Relaxed crystal structures

NiAu2GeO4 (P2/c), relaxed in r2SCAN+U:
{"group": "P2/c", "cell": {"a": 6.371, "b": 6.021, "c": 5.136, "beta": 104.69}, "sites": [["Ni", "2e", 0, 0.1228, 0.25], ["Ge", "2e", 0, 0.6295, 0.25], ["Au", "2f", 0.5, 0.8647, 0.25], ["Au", "2f", 0.5, 0.3759, 0.25], ["O", "4g", 0.1638, 0.1427, 0.6509], ["O", "4g", 0.1573, 0.609, 0.6236]]}
